Relaxed structures: Fm-3m Pt(111) on P6/mmm SrAg5(0001)

13 cells of Pt(111) on 3 of SrAg5(0001), with [13-4] along [1-100]; the film is strained by −1.7% and −1.7% in the plane and +2.4% along its normal. The learned potential PET-MAD placed the film on the substrate, for up to three pairs of terminations. DFT then relaxed up to 6 Å on each side of the interface, with the rest of the substrate held and the rest of the film rigid, and the same atoms of each slab alone.

The interface (Ag45Pt78Sr9), relaxed in r2SCAN+rVV10:
132
Lattice="0 9.8673 0 -8.5453 -4.9336 0 0 0 38.4" pbc="T T F"
Ag -7.127 -2.464 6.504
Ag -4.277 -2.462 6.503
Ag -2.854 0.004 6.505
Ag -7.126 2.471 6.503
Ag -4.279 2.469 6.504
Ag -1.429 2.471 6.503
Ag -5.702 4.938 6.505
Ag -0.006 4.938 6.505
Ag -1.43 7.403 6.504
Sr -8.542 -4.931 8.638
Sr -5.693 0.002 8.638
Sr -2.845 4.936 8.638
Ag -5.696 -3.284 8.758
Ag -8.541 -1.641 8.759
Ag -2.845 -1.641 8.759
Ag -2.848 1.65 8.758
Ag -5.693 3.293 8.759
Ag 0.001 6.583 8.758
Ag -7.121 -2.467 11.018
Ag -4.273 -2.467 11.018
Ag -2.848 0 11.018
Ag -7.121 2.467 11.018
Ag -4.273 2.467 11.018
Ag -1.424 2.467 11.018
Ag -5.697 4.934 11.018
Ag 0 4.934 11.018
Ag -1.424 7.4 11.018
Sr -5.694 -0.004 13.238
Sr -0.001 9.865 13.232
Ag -5.705 -3.285 13.296
Ag -2.843 -1.637 13.287
Ag -8.532 1.615 13.309
Ag -2.853 1.682 13.328
Ag -5.68 3.289 13.319
Ag -0.04 3.303 13.327
Sr -2.859 4.956 13.275
Ag -2.877 -0.007 15.538
Ag -4.261 -2.461 15.553
Ag -7.122 -2.444 15.557
Ag -7.137 2.502 15.558
Ag -0.028 4.94 15.638
Ag -5.691 4.973 15.584
Ag -1.43 7.396 15.561
Ag -4.298 2.489 15.671
Ag -1.459 2.476 15.652
Sr -0.065 0.088 17.541
Sr -5.801 0.077 17.581
Sr -2.797 4.825 17.716
Ag -5.617 -3.132 17.869
Ag -8.426 -1.728 17.919
Ag -2.971 1.36 17.924
Ag -8.541 1.807 17.89
Ag -5.92 3.491 17.904
Ag -2.82 8.17 17.859
Pt -6.619 -1.571 20.136
Pt -1.998 -0.378 20.148
Pt -4.036 -2.329 20.193
Pt -7.25 1.088 20.212
Pt -0.035 1.497 20.227
Pt -7.929 3.71 20.155
Pt -5.978 5.584 20.249
Pt -1.417 6.806 20.191
Pt -4.592 0.342 20.25
Pt -0.704 4.187 20.282
Pt -2.634 2.295 20.359
Pt -5.264 2.955 20.393
Pt -3.357 4.908 20.485
Pt -0.91 8.302 22.542
Pt -5.511 -2.721 22.57
Pt -8.121 -1.954 22.605
Pt -3.532 -0.825 22.584
Pt -6.169 -0.071 22.557
Pt -1.547 1.064 22.608
Pt -6.84 2.576 22.628
Pt -7.487 5.235 22.574
Pt -0.259 5.649 22.593
Pt -2.874 6.428 22.649
Pt -4.184 1.818 22.669
Pt -2.199 3.733 22.693
Pt -4.875 4.483 22.705
Pt -7.03 -3.15 24.907
Pt -5.064 -1.253 24.903
Pt -7.688 -0.486 24.907
Pt -0.454 -0.116 24.906
Pt -3.08 0.636 24.926
Pt -5.722 1.393 24.93
Pt -8.356 2.168 24.907
Pt -1.106 2.54 24.936
Pt -6.387 4.059 24.942
Pt -1.769 5.212 24.947
Pt -4.408 5.973 24.943
Pt -2.428 7.87 24.919
Pt -3.745 3.299 24.965
Pt -6.596 -1.671 27.226
Pt -1.995 -0.532 27.226
Pt -4.624 0.227 27.226
Pt -7.253 0.986 27.226
Pt -0.023 1.365 27.226
Pt -2.652 2.124 27.226
Pt -5.281 2.883 27.226
Pt -7.911 3.642 27.226
Pt -0.68 4.022 27.226
Pt -3.309 4.781 27.226
Pt -5.939 5.54 27.226
Pt -1.337 6.678 27.226
Pt -3.967 7.437 27.226
Pt -5.499 -2.809 29.534
Pt -8.128 -2.05 29.534
Pt -3.527 -0.912 29.534
Pt -6.156 -0.153 29.534
Pt -1.555 0.986 29.534
Pt -4.184 1.745 29.534
Pt -6.814 2.504 29.534
Pt -2.212 3.643 29.534
Pt -4.842 4.401 29.534
Pt -7.471 5.16 29.534
Pt -0.24 5.54 29.534
Pt -2.87 6.299 29.534
Pt -0.898 8.197 29.534
Pt -7.032 -3.185 31.881
Pt -5.06 -1.288 31.881
Pt -7.69 -0.529 31.881
Pt -0.459 -0.149 31.881
Pt -3.088 0.61 31.881
Pt -5.718 1.369 31.881
Pt -8.347 2.128 31.881
Pt -1.116 2.507 31.881
Pt -3.746 3.266 31.881
Pt -6.375 4.025 31.881
Pt -1.774 5.164 31.881
Pt -4.403 5.923 31.881
Pt -2.431 7.82 31.881

The strained slab of Fm-3m Pt(111) alone (Pt78), relaxed in r2SCAN+rVV10:
78
Lattice="0 9.8673 0 -8.5453 -4.9336 0 0 0 25.6" pbc="T T F"
Pt -6.598 -1.663 7.026
Pt -1.997 -0.525 7.026
Pt -4.626 0.234 7.025
Pt -7.255 0.993 7.025
Pt -0.025 1.373 7.027
Pt -2.654 2.132 7.026
Pt -5.283 2.891 7.026
Pt -7.913 3.65 7.026
Pt -0.682 4.029 7.026
Pt -3.311 4.788 7.026
Pt -5.941 5.547 7.026
Pt -1.34 6.686 7.026
Pt -3.969 7.445 7.026
Pt -5.496 -2.771 9.353
Pt -8.125 -2.012 9.353
Pt -3.524 -0.873 9.352
Pt -6.153 -0.114 9.352
Pt -1.552 1.024 9.353
Pt -4.181 1.783 9.352
Pt -6.811 2.542 9.352
Pt -2.209 3.681 9.353
Pt -4.838 4.439 9.353
Pt -7.468 5.199 9.353
Pt -0.237 5.578 9.352
Pt -2.866 6.337 9.353
Pt -0.895 8.235 9.353
Pt -7.024 -3.104 11.654
Pt -5.052 -1.206 11.654
Pt -7.681 -0.447 11.654
Pt -0.45 -0.068 11.654
Pt -3.08 0.691 11.654
Pt -5.709 1.45 11.654
Pt -8.338 2.209 11.654
Pt -1.108 2.589 11.654
Pt -3.737 3.348 11.654
Pt -6.366 4.107 11.654
Pt -1.765 5.245 11.654
Pt -4.395 6.004 11.654
Pt -2.423 7.902 11.654
Pt -6.591 -1.576 13.952
Pt -1.99 -0.437 13.952
Pt -4.619 0.322 13.952
Pt -7.249 1.081 13.952
Pt -0.018 1.46 13.952
Pt -2.647 2.219 13.952
Pt -5.277 2.978 13.952
Pt -7.906 3.737 13.952
Pt -0.675 4.117 13.952
Pt -3.305 4.876 13.952
Pt -5.934 5.635 13.952
Pt -1.333 6.774 13.952
Pt -3.962 7.532 13.952
Pt -5.495 -2.714 16.259
Pt -8.124 -1.955 16.259
Pt -3.523 -0.817 16.259
Pt -6.152 -0.058 16.259
Pt -1.551 1.081 16.259
Pt -4.18 1.84 16.259
Pt -6.809 2.599 16.259
Pt -2.208 3.737 16.259
Pt -4.837 4.496 16.259
Pt -7.467 5.255 16.259
Pt -0.236 5.635 16.259
Pt -2.865 6.394 16.259
Pt -0.893 8.292 16.259
Pt -7.028 -3.09 18.607
Pt -5.056 -1.193 18.607
Pt -7.685 -0.434 18.607
Pt -0.455 -0.054 18.607
Pt -3.084 0.705 18.607
Pt -5.713 1.464 18.607
Pt -8.342 2.223 18.607
Pt -1.112 2.602 18.607
Pt -3.741 3.361 18.607
Pt -6.371 4.12 18.607
Pt -1.769 5.259 18.607
Pt -4.399 6.018 18.607
Pt -2.427 7.915 18.607

The interface (Ag45Pt78Sr9), relaxed in r2SCAN+rVV10:
132
Lattice="0 9.8673 0 -8.5453 -4.9336 0 0 0 38.4" pbc="T T F"
Ag -5.697 -3.281 6.516
Ag -2.851 -1.643 6.513
Ag -2.848 1.652 6.516
Ag -5.699 3.29 6.513
Ag -0.002 3.29 6.513
Ag 0 6.586 6.516
Sr -8.544 -4.929 6.752
Sr -5.695 0.004 6.752
Sr -2.847 4.938 6.752
Ag -7.121 -2.467 8.824
Ag -4.273 -2.467 8.825
Ag -2.851 -0.002 8.824
Ag -7.122 2.467 8.825
Ag -4.272 2.467 8.824
Ag -1.425 2.467 8.825
Ag -5.7 4.931 8.824
Ag -0.003 4.931 8.824
Ag -1.424 7.401 8.824
Ag -5.697 -3.289 11.108
Ag -2.848 -1.645 11.108
Sr -5.697 0 11.108
Sr 0 0 11.108
Ag -2.848 1.644 11.108
Ag -5.697 3.289 11.108
Ag 0 3.289 11.108
Sr -2.848 4.934 11.108
Ag 0 6.578 11.108
Ag -7.128 -2.466 13.39
Ag -4.277 -2.468 13.385
Ag -8.539 -0.006 13.396
Ag -2.844 0.004 13.39
Ag -7.116 2.458 13.377
Ag -4.266 2.462 13.37
Ag -1.419 2.471 13.397
Ag -5.702 4.934 13.365
Ag -1.419 7.394 13.382
Ag -8.524 1.641 15.642
Ag -2.847 1.675 15.65
Ag -5.672 3.3 15.607
Ag -5.72 6.544 15.63
Ag -2.843 8.216 15.62
Ag -8.543 -1.643 15.68
Sr -5.701 -0.028 15.989
Sr -0.028 0.027 16.116
Sr -2.793 4.946 16.18
Ag -8.356 0.034 17.947
Ag -3.068 -0.022 17.874
Ag -7.088 2.529 17.879
Ag -4.302 2.454 17.904
Ag -5.661 4.896 17.891
Ag -4.23 7.263 17.858
Ag -1.342 7.557 17.868
Ag -7.152 -2.57 17.953
Ag -1.47 2.546 17.952
Pt -8.232 4.097 20.045
Pt -3.628 5.251 20.039
Pt -4.93 0.682 20.123
Pt -5.608 3.341 20.227
Pt -6.9 -1.168 20.288
Pt -7.593 1.432 20.307
Pt -0.303 1.797 20.295
Pt -2.964 2.572 20.299
Pt -1.045 4.465 20.294
Pt -6.237 6.029 20.29
Pt -4.264 -1.926 20.408
Pt -2.26 -0.085 20.392
Pt -1.674 7.114 20.439
Pt -7.774 -4.291 22.591
Pt -8.433 -1.619 22.626
Pt -6.442 0.293 22.607
Pt -4.502 2.178 22.581
Pt -7.12 2.95 22.573
Pt -2.537 4.091 22.6
Pt -5.14 4.835 22.56
Pt -5.821 -2.376 22.651
Pt -3.824 -0.458 22.67
Pt -1.854 1.445 22.652
Pt -0.53 5.951 22.671
Pt -3.19 6.717 22.667
Pt -1.176 8.629 22.663
Pt -7.324 -2.815 24.938
Pt -5.352 -0.909 24.936
Pt -7.971 -0.156 24.939
Pt -0.746 0.235 24.932
Pt -3.382 1 24.941
Pt -6.003 1.751 24.921
Pt -1.405 2.891 24.941
Pt -4.042 3.646 24.91
Pt -6.665 4.398 24.906
Pt -2.064 5.534 24.94
Pt -4.699 6.287 24.931
Pt -0.079 7.442 24.939
Pt -2.72 8.197 24.968
Pt -4.249 -2.099 27.235
Pt -6.878 -1.34 27.235
Pt -2.277 -0.201 27.235
Pt -4.906 0.558 27.235
Pt -7.535 1.317 27.235
Pt -0.305 1.696 27.235
Pt -2.934 2.455 27.235
Pt -5.563 3.214 27.235
Pt -8.193 3.973 27.235
Pt -0.962 4.353 27.235
Pt -3.591 5.112 27.235
Pt -6.221 5.871 27.235
Pt -1.619 7.009 27.235
Pt -7.753 -4.376 29.542
Pt -5.781 -2.478 29.542
Pt -8.411 -1.719 29.542
Pt -3.809 -0.581 29.542
Pt -6.439 0.178 29.542
Pt -1.837 1.317 29.542
Pt -4.467 2.076 29.542
Pt -7.096 2.835 29.542
Pt -2.495 3.973 29.542
Pt -5.124 4.732 29.542
Pt -0.523 5.871 29.542
Pt -3.152 6.63 29.542
Pt -1.18 8.527 29.542
Pt -7.314 -2.855 31.889
Pt -5.342 -0.957 31.889
Pt -7.972 -0.198 31.889
Pt -0.741 0.181 31.889
Pt -3.37 0.94 31.889
Pt -6 1.699 31.889
Pt -1.399 2.838 31.889
Pt -4.028 3.597 31.889
Pt -6.657 4.356 31.889
Pt -2.056 5.495 31.889
Pt -4.685 6.254 31.889
Pt -0.084 7.392 31.889
Pt -2.713 8.151 31.889
